Relaxed crystal structures

CuZrO3 (P21/m), relaxed in r2SCAN:
{"group": "P2_1/m", "cell": {"a": 3.869, "b": 3.496, "c": 8.382, "beta": 99.41}, "sites": [["Cu", "2e", 0.2132, 0.25, 0.3901], ["Zr", "2e", 0.3654, 0.25, 0.8275], ["O", "2e", 0.704, 0.25, 0.3666], ["O", "2e", 0.722, 0.25, 0.0533], ["O", "2e", 0.8209, 0.25, 0.7262]]}

CuZrO3 (P-1), relaxed in r2SCAN:
{"group": "P-1", "cell": {"a": 7.189, "b": 6.267, "c": 5.254, "alpha": 56.62, "beta": 56.11, "gamma": 43.84}, "sites": [["Cu", "2i", 0.3167, 0.3523, 0.3667], ["Zr", "2i", 0.1649, 0.1266, 0.1686], ["O", "2i", 0.5085, 0.9537, 0.2808], ["O", "2i", 0.1048, 0.5476, 1.0945], ["O", "2i", 0.8447, 0.2515, 0.5975]]}

CuZrO3 (P21), relaxed in r2SCAN:
{"group": "P2_1", "cell": {"a": 17.821, "b": 3.495, "c": 7.265, "beta": 82.41}, "sites": [["Cu", "2a", 0.0438, 0.25, 0.8464], ["Cu", "2a", 0.0511, 0.2388, 0.3426], ["Cu", "2a", 0.1378, 0.7191, 0.0368], ["Cu", "2a", 0.1274, 0.7609, 0.5419], ["Zr", "2a", 0.2707, 0.5002, 0.3164], ["Zr", "2a", 0.257, 0.0239, 0.7514], ["Zr", "2a", 0.4307, 0.5089, 0.6294], ["Zr", "2a", 0.4119, 0.0054, 0.0609], ["O", "2a", 0.0477, 1.0397, 0.0975], ["O", "2a", 0.0415, 0.4419, 0.5936], ["O", "2a", 0.1468, 0.5365, 0.2842], ["O", "2a", 0.1311, -0.0619, 0.7948], ["O", "2a", 0.2321, 0.5144, 0.904], ["O", "2a", 0.2202, 1.0207, 0.4926], ["O", "2a", 0.3162, 0.5083, 0.5723], ["O", "2a", 0.2918, 0.0046, 0.1635], ["O", "2a", 0.3898, 0.5054, 0.2093], ["O", "2a", 0.3709, 0.0094, 0.807], ["O", "2a", 0.473, 0.5084, 0.8828], ["O", "2a", 0.4509, 0.0087, 0.4794]]}

ZrO2 (P21/m), relaxed in r2SCAN:
{"group": "P2_1/m", "cell": {"a": 3.842, "b": 3.493, "c": 7.356, "beta": 45.94}, "sites": [["Zr", "2e", 0.0613, 0.25, 0.2683], ["O", "2e", 0.8136, 0.25, 0.9201], ["O", "2e", 0.3292, 0.25, 0.4352]]}

CuZrO3 (P21), relaxed in r2SCAN:
{"group": "P2_1", "cell": {"a": 35.258, "b": 3.505, "c": 7.278, "beta": 94.01}, "sites": [["Cu", "2a", 0.0232, 0.2559, 0.8676], ["Cu", "2a", 0.0228, 0.2499, 0.3679], ["Cu", "2a", 0.068, 0.745, 0.1081], ["Cu", "2a", 0.069, 0.7528, 0.6113], ["Cu", "2a", 0.1138, 0.2509, 0.3471], ["Cu", "2a", 0.1166, 0.2417, 0.8439], ["Cu", "2a", 0.1606, 0.7186, 0.5828], ["Cu", "2a", 0.1556, 0.76, 0.0819], ["Zr", "2a", 0.2273, 0.4993, 0.928], ["Zr", "2a", 0.2204, 0.0238, 0.3557], ["Zr", "2a", 0.3076, 0.5083, 0.3196], ["Zr", "2a", 0.2978, 0.0047, 0.7412], ["Zr", "2a", 0.3861, 0.5077, 0.708], ["Zr", "2a", 0.3771, 0.0079, 0.128], ["Zr", "2a", 0.4652, 0.5076, 0.0961], ["Zr", "2a", 0.4559, 0.0077, 0.5163], ["O", "2a", 0.0228, 0.0525, 0.1177], ["O", "2a", 0.023, 0.453, 0.6181], ["O", "2a", 0.0686, 0.5521, 0.3602], ["O", "2a", 0.0692, 0.9545, 0.8593], ["O", "2a", 0.1154, 0.0392, 0.5993], ["O", "2a", 0.1129, 0.438, 0.0911], ["O", "2a", 0.1651, 0.536, 0.8341], ["O", "2a", 0.1572, 0.9356, 0.3371], ["O", "2a", 0.2079, 0.5139, 0.4954], ["O", "2a", 0.2021, 0.0211, 0.0791], ["O", "2a", 0.2502, 0.508, 0.2059], ["O", "2a", 0.2377, 0.0039, 0.7854], ["O", "2a", 0.2869, 0.5047, 0.8788], ["O", "2a", 0.2774, 0.0091, 0.4675], ["O", "2a", 0.3285, 0.5083, 0.594], ["O", "2a", 0.3178, 0.0081, 0.1807], ["O", "2a", 0.367, 0.5079, 0.2673], ["O", "2a", 0.3555, 0.0072, 0.8558], ["O", "2a", 0.4075, 0.5075, 0.9807], ["O", "2a", 0.3964, 0.0077, 0.5697], ["O", "2a", 0.4456, 0.5077, 0.6546], ["O", "2a", 0.4347, 0.0077, 0.2433], ["O", "2a", 0.4865, 0.5077, 0.3688], ["O", "2a", 0.4754, 0.0076, 0.9572]]}

CuZrO3 (P21/c), relaxed in r2SCAN:
{"group": "P2_1/c", "cell": {"a": 33.558, "b": 3.556, "c": 7.531, "beta": 91.31}, "sites": [["Cu", "4e", 0.0231, 0.2527, 0.1137], ["Cu", "4e", 0.0687, 0.7451, 0.347], ["Cu", "4e", 0.1152, 0.2395, 0.5737], ["Cu", "4e", 0.1582, 0.7256, 0.8099], ["Zr", "4e", 0.2201, 0.2843, 0.0535], ["Zr", "4e", 0.3043, 0.7409, 0.4541], ["Zr", "4e", 0.379, 0.2505, 0.2091], ["Zr", "4e", 0.4628, 0.7496, 0.6226], ["O", "4e", 0.023, 0.0704, 0.3641], ["O", "4e", 0.0693, 0.5674, 0.5965], ["O", "4e", 0.114, 0.0781, 0.8245], ["O", "4e", 0.1617, 0.6102, 0.0609], ["O", "4e", 0.1968, 0.3148, 0.8032], ["O", "4e", 0.248, 0.7666, 0.1006], ["O", "4e", 0.2758, 0.2412, 0.4004], ["O", "4e", 0.3309, 0.7483, 0.2028], ["O", "4e", 0.3524, 0.2518, 0.4613], ["O", "4e", 0.408, 0.7504, 0.2679], ["O", "4e", 0.4337, 0.2496, 0.5634], ["O", "4e", 0.4897, 0.7499, 0.3706]]}

CuZrO3 (P21/c), relaxed in r2SCAN:
{"group": "P2_1/c", "cell": {"a": 3.394, "b": 12.324, "c": 5.458, "beta": 90.65}, "sites": [["Cu", "4e", 1.066, 0.1648, 0.8488], ["Zr", "4e", 0.7353, 0.1041, 0.3445], ["O", "4e", 0.2385, 0.0889, 0.1339], ["O", "4e", 0.2567, 0.0669, 0.6067], ["O", "4e", 0.7955, 0.2588, 1.0789]]}

CuZrO3 (P-1), relaxed in r2SCAN:
{"group": "P-1", "cell": {"a": 3.5, "b": 48.204, "c": 5.343, "alpha": 85.56, "beta": 90.05, "gamma": 89.67}, "sites": [["Cu", "1h", 0.5, 0.5, 0.5], ["Cu", "1c", 0, 0.5, 0], ["Cu", "2i", 0.0402, 0.3157, 0.1656], ["Cu", "2i", 0.009, 0.3599, 0.6112], ["Cu", "2i", 0.5099, 0.3597, 0.1103], ["Cu", "2i", 0.5078, 0.4065, 0.572], ["Cu", "2i", 0.0081, 0.4066, 0.0718], ["Cu", "2i", 0.0037, 0.4533, 0.5353], ["Cu", "2i", 0.5036, 0.4533, 0.0353], ["Zr", "2i", 0.2487, 0.0138, 0.75], ["Zr", "2i", 0.7449, 0.0643, 0.3477], ["Zr", "2i", 0.2424, 0.0918, 0.8477], ["Zr", "2i", 0.7385, 0.1424, 0.446], ["Zr", "2i", 0.236, 0.1699, -0.054], ["Zr", "2i", 0.7332, 0.2206, 0.5466], ["Zr", "2i", 0.2323, 0.2477, 0.047], ["Zr", "2i", 0.701, 0.2993, 0.6672], ["O", "2i", 0.7486, 0.0183, 0.9482], ["O", "2i", 0.7483, 0.0205, 0.4621], ["O", "2i", 0.2451, 0.0597, 0.1494], ["O", "2i", 0.2453, 0.0576, 0.6355], ["O", "2i", 0.7422, 0.0964, 0.0459], ["O", "2i", 0.7419, 0.0986, 0.5598], ["O", "2i", 0.2387, 0.1378, 0.2477], ["O", "2i", 0.239, 0.1356, 0.7336], ["O", "2i", 0.7358, 0.1745, 0.1442], ["O", "2i", 0.7356, 0.1767, 0.6585], ["O", "2i", 0.2337, 0.2157, 0.3487], ["O", "2i", 0.2317, 0.2137, 0.8326], ["O", "2i", 0.7314, 0.2525, 0.246], ["O", "2i", 0.7254, 0.2552, 0.7591], ["O", "2i", 0.2108, 0.2954, 0.4648], ["O", "2i", 0.2346, 0.2911, -0.0601], ["O", "2i", 0.747, 0.3372, 0.3854], ["O", "2i", 0.7728, 0.3354, -0.1214], ["O", "2i", 0.2531, 0.3834, 0.3405], ["O", "2i", 0.2664, 0.383, 0.8417], ["O", "2i", 0.7514, 0.4299, 0.3035], ["O", "2i", 0.7595, 0.4299, 0.8033], ["O", "2i", 0.2491, 0.4766, 0.2676], ["O", "2i", 0.2547, 0.4766, 0.7676]]}

CuZrO3 (P-1), relaxed in r2SCAN:
{"group": "P-1", "cell": {"a": 6.844, "b": 22.56, "c": 5.203, "alpha": 91.3, "beta": 89.49, "gamma": 94.27}, "sites": [["Cu", "1e", 0.5, 0.5, 0], ["Cu", "1c", 0, 0.5, 0], ["Cu", "2i", 0.7146, 0.3146, 0.5623], ["Cu", "2i", 0.236, 0.3892, 0.0148], ["Cu", "2i", -0.0073, 0.3953, 0.5389], ["Cu", "2i", 0.4567, 0.4032, 0.5351], ["Cu", "2i", 0.731, 0.4022, 0.036], ["Cu", "2i", 0.2343, 0.5023, 0.4963], ["Zr", "2i", 0.244, 0.0116, 0.4601], ["Zr", "2i", 0.0054, 0.1008, 0.0502], ["Zr", "2i", 0.5163, 0.0771, 0.9658], ["Zr", "2i", 0.2746, 0.1664, 0.5579], ["Zr", "2i", 0.7693, 0.1871, 0.4801], ["Zr", "2i", 0.5148, 0.2785, 0.0751], ["Zr", "2i", 0.0344, 0.2598, -0.0155], ["O", "2i", 0.9644, 0.0375, 0.3256], ["O", "2i", 0.5368, 0.0042, 0.2566], ["O", "2i", 0.7972, 0.052, 0.8251], ["O", "2i", 0.7241, 0.1256, 0.1906], ["O", "2i", 0.2225, 0.0842, 0.765], ["O", "2i", 0.2979, 0.0935, 0.2536], ["O", "2i", 0.482, 0.2156, 0.3446], ["O", "2i", 0.5527, 0.1403, 0.6922], ["O", "2i", 0.062, 0.1828, 0.2682], ["O", "2i", 0.9895, 0.1734, 0.7572], ["O", "2i", 0.3111, 0.2348, 0.8337], ["O", "2i", 0.242, 0.3135, 0.1891], ["O", "2i", 0.7441, 0.2544, 0.8029], ["O", "2i", 0.8241, 0.2685, 0.2829], ["O", "2i", 0.0573, 0.3425, 0.7884], ["O", "2i", 0.5584, 0.3561, 0.8069], ["O", "2i", 0.6074, 0.358, 0.303], ["O", "2i", 0.321, 0.4539, 0.7693], ["O", "2i", 0.3643, 0.4487, 0.2607], ["O", "2i", 0.8534, 0.4487, 0.7693], ["O", "2i", 0.9107, 0.4453, 0.2727]]}

CuZrO3 (P21), relaxed in r2SCAN:
{"group": "P2_1", "cell": {"a": 5.364, "b": 3.483, "c": 24.18, "beta": 94.89}, "sites": [["Cu", "2a", 0.2126, 0, 0.3184], ["Cu", "2a", 0.2218, 0.5257, 0.4064], ["Cu", "2a", 0.25, 0.0234, 0.5002], ["Cu", "2a", 0.277, 0.5265, 0.5931], ["Zr", "2a", 0.0096, 0.3139, 0.8173], ["Zr", "2a", 0.2303, 0.3164, 0.973], ["Zr", "2a", 0.3095, 0.8391, 0.714], ["Zr", "2a", 0.4509, 0.3154, 0.1291], ["O", "2a", 0.0133, 0.2655, 0.5469], ["O", "2a", 0.0242, 0.8164, 0.9633], ["O", "2a", 0.0452, 0.7646, 0.642], ["O", "2a", 0.0502, 0.3091, 0.7306], ["O", "2a", 0.1975, 0.3144, 0.1926], ["O", "2a", 0.2449, 0.815, 0.119], ["O", "2a", 0.2747, 0.3172, 0.8851], ["O", "2a", 0.2851, 0.82, 0.8022], ["O", "2a", 0.4642, 0.2907, 0.3615], ["O", "2a", 0.4817, 0.8303, 0.2781], ["O", "2a", 0.4857, 0.7827, 0.4537], ["O", "2a", 0.4941, 0.3163, 0.0411]]}

CuZrO3 (Pc), relaxed in r2SCAN:
{"group": "Pc", "cell": {"a": 5.161, "b": 32.131, "c": 5.508, "beta": 99.05}, "sites": [["Cu", "2a", 0.0039, 0.0002, -0.0094], ["Cu", "2a", 0.5048, 0.044, 0.7436], ["Cu", "2a", 0.5019, 0.0465, 0.2441], ["Cu", "2a", 0.0002, 0.0911, -0.0008], ["Cu", "2a", 0, 0.0898, 0.5], ["Cu", "2a", 0.4931, 0.1349, 0.7779], ["Cu", "2a", 0.5003, 0.1368, 0.2621], ["Cu", "2a", 0.0037, 0.1726, 0.5489], ["Zr", "2a", 0.0084, 0.2106, 0.0351], ["Zr", "2a", 0.5597, 0.2284, 0.465], ["Zr", "2a", 0.5537, 0.2927, 0.9672], ["Zr", "2a", 0.0071, 0.307, 0.5441], ["Zr", "2a", 0.0068, 0.3732, 0.0429], ["Zr", "2a", 0.5545, 0.3867, 0.4653], ["Zr", "2a", 0.5542, 0.4533, 0.9655], ["Zr", "2a", 0.0069, 0.4667, 0.543], ["O", "2a", 0.2621, 0.0013, 0.2755], ["O", "2a", 0.7454, -0.0012, 0.7058], ["O", "2a", 0.2584, 0.0916, 0.2847], ["O", "2a", 0.2588, 0.0875, 0.7852], ["O", "2a", 0.7398, 0.091, 0.7149], ["O", "2a", 0.7413, 0.092, 0.2142], ["O", "2a", 0.2235, 0.1722, 0.8557], ["O", "2a", 0.2706, 0.1819, 0.3525], ["O", "2a", 0.7178, 0.1816, 0.7338], ["O", "2a", 0.7575, 0.1807, 0.2501], ["O", "2a", 0.3324, 0.2683, 0.625], ["O", "2a", 0.3346, 0.2509, 0.1255], ["O", "2a", 0.8294, 0.2591, 0.7855], ["O", "2a", 0.8299, 0.2612, 0.2861], ["O", "2a", 0.2239, 0.3308, 0.887], ["O", "2a", 0.732, 0.3393, 0.2217], ["O", "2a", 0.2232, 0.3493, 0.3871], ["O", "2a", 0.7321, 0.3405, 0.7217], ["O", "2a", 0.3389, 0.4294, 0.621], ["O", "2a", 0.3386, 0.4106, 0.1213], ["O", "2a", 0.8284, 0.4192, 0.7864], ["O", "2a", 0.8287, 0.4207, 0.2866], ["O", "2a", 0.222, 0.4905, 0.8877], ["O", "2a", 0.7324, 0.4993, 0.2219]]}
